Relaxed structures: Fm-3m TmN(100) on P3221 SiO2(01-11)

3 cells of TmN(100) on 1 of SiO2(01-11), with [001] along [2-1-10]; the film is strained by +2.0% and −4.5% in the plane and +0.8% along its normal. The learned potential PET-MAD placed the film on the substrate, for up to three pairs of terminations. DFT then relaxed up to 6 Å on each side of the interface, with the rest of the substrate held and the rest of the film rigid, and the same atoms of each slab alone.

The interface (30 N, 36 O, 18 Si and 30 Tm atoms), relaxed in r2SCAN+rVV10:
114
Lattice="4.874 0 0 2.437 6.8404 0 0 0 56" pbc="T T F"
O 3.545 5.478 6.533
O 1.808 3.472 7.332
Si 2.731 4.816 7.647
O 4.761 1.616 7.797
Si 1.31 2.265 8.217
O 2.303 0.99 8.346
O 6.52 5.864 8.436
Si 3.807 0.562 8.503
O 3.58 4.306 9.005
O 1.1 2.708 9.778
O 4.152 0.84 10.448
Si 3.594 4.703 10.536
O 4.586 5.973 10.82
Si 5.047 2.236 10.97
O 2.179 5.136 11.171
O 4.017 3.386 11.399
Si 6.034 6.329 11.39
O 1.107 1.922 12.226
O 5.981 6.646 12.966
Si 1.132 2.183 13.821
O 4.112 5.115 13.97
O 2.092 3.445 14.142
Si 5.047 6.402 14.257
O 4.529 2.519 14.372
O 1.675 0.849 14.544
Si 3.569 3.78 14.692
O 5.981 6.158 15.547
O 3.544 4.042 16.288
Si 6.006 6.419 17.143
O 1.675 2.51 17.291
O 4.529 0.84 17.463
Si 2.61 3.797 17.578
O 4.529 6.755 17.693
O 6.549 5.085 17.866
Si 1.132 1.176 18.014
O 3.544 3.553 18.869
O 1.107 1.437 19.609
Si 3.775 4.028 20.396
O 4.813 5.279 20.476
O 2.366 4.425 21.037
Si 5.244 1.434 21.051
O 4.339 2.756 21.193
O 4.288 0.137 21.265
Si 6.108 5.49 21.445
O 1.515 1.546 22.205
O 5.628 5.088 22.93
Si 1.273 1.339 23.793
O 4.645 1.809 24.124
O 3.795 6.604 24.05
Si 4.957 5.511 24.341
O 2.205 2.252 24.818
O 4.13 4.218 25.021
Si 3.786 2.603 25.225
O 6.011 6.117 25.325
N 3.993 2.268 26.89
Tm 1.574 2.246 27.335
Tm 6.481 6.706 27.268
Tm 4.037 4.622 27.43
N 3.919 6.827 27.545
N 1.611 4.451 27.602
N 3.99 -0.001 29.832
N 1.578 2.236 29.77
N 4.027 4.492 29.789
Tm 6.456 4.528 29.803
Tm 4.017 6.819 29.796
Tm 4.012 2.233 29.902
Tm 1.575 2.24 32.217
N 4.013 2.241 32.217
Tm 4.012 4.521 32.217
N 6.45 4.521 32.217
N 4.013 6.802 32.217
Tm 6.449 6.801 32.217
N 1.576 2.241 34.624
Tm 4.012 2.24 34.624
N 4.013 4.521 34.624
Tm 6.449 4.521 34.624
Tm 4.012 6.801 34.624
N 6.45 6.802 34.624
Tm 1.575 2.24 37.031
N 4.013 2.241 37.031
Tm 4.012 4.521 37.031
N 6.45 4.521 37.031
N 4.013 6.802 37.031
Tm 6.449 6.801 37.031
N 1.576 2.241 39.437
Tm 4.012 2.24 39.437
N 4.013 4.521 39.437
Tm 6.449 4.521 39.437
Tm 4.012 6.801 39.437
N 6.45 6.802 39.437
Tm 1.575 2.24 41.844
N 4.013 2.241 41.844
Tm 4.012 4.521 41.844
N 6.45 4.521 41.844
N 4.013 6.802 41.844
Tm 6.449 6.801 41.844
N 1.576 2.241 44.251
Tm 4.012 2.24 44.251
N 4.013 4.521 44.251
Tm 6.449 4.521 44.251
Tm 4.012 6.801 44.251
N 6.45 6.802 44.251
Tm 1.579 2.238 46.756
N 4.007 2.241 46.773
Tm 4.016 4.518 46.756
N 6.444 4.522 46.773
N 4.007 6.802 46.773
Tm 6.453 6.798 46.756
N 1.573 2.239 49.137
N 4.01 4.519 49.137
N 6.447 6.799 49.137
Tm 4.011 2.237 49.204
Tm 6.448 4.518 49.204
Tm 4.011 6.798 49.204

The strained slab of Fm-3m TmN(100) alone (30 N and 30 Tm atoms), relaxed in r2SCAN+rVV10:
60
Lattice="4.874 0 0 2.437 6.8404 0 0 0 35.84" pbc="T T F"
Tm 1.585 2.252 7.15
N 4.016 2.252 7.191
Tm 4.022 4.532 7.15
N 6.453 4.532 7.191
N 4.016 6.812 7.191
Tm 6.459 6.813 7.15
N 1.583 2.252 9.481
Tm 4.02 2.252 9.498
N 4.02 4.533 9.481
Tm 6.457 4.532 9.498
Tm 4.02 6.813 9.498
N 6.457 6.813 9.481
Tm 1.582 2.252 11.902
N 4.02 2.253 11.902
Tm 4.019 4.532 11.902
N 6.457 4.533 11.902
N 4.02 6.813 11.902
Tm 6.456 6.812 11.902
N 1.583 2.253 14.309
Tm 4.019 2.252 14.309
N 4.02 4.533 14.309
Tm 6.456 4.532 14.309
Tm 4.019 6.812 14.309
N 6.457 6.813 14.309
Tm 1.582 2.252 16.716
N 4.02 2.253 16.716
Tm 4.019 4.532 16.716
N 6.457 4.533 16.716
N 4.02 6.813 16.716
Tm 6.456 6.812 16.716
N 1.583 2.253 19.123
Tm 4.019 2.252 19.123
N 4.02 4.533 19.123
Tm 6.456 4.532 19.123
Tm 4.019 6.812 19.123
N 6.457 6.813 19.123
Tm 1.582 2.252 21.529
N 4.02 2.253 21.529
Tm 4.019 4.532 21.529
N 6.457 4.533 21.529
N 4.02 6.813 21.529
Tm 6.456 6.812 21.529
N 1.583 2.253 23.936
Tm 4.019 2.252 23.936
N 4.02 4.533 23.936
Tm 6.456 4.532 23.936
Tm 4.019 6.812 23.936
N 6.457 6.813 23.936
Tm 1.587 2.25 26.442
Tm 4.024 4.53 26.442
Tm 6.46 6.81 26.442
N 4.014 2.253 26.458
N 6.451 4.534 26.458
N 4.014 6.814 26.458
N 1.58 2.251 28.823
N 4.017 4.531 28.823
N 6.454 6.811 28.823
Tm 4.019 2.249 28.889
Tm 6.456 4.529 28.889
Tm 4.019 6.809 28.889
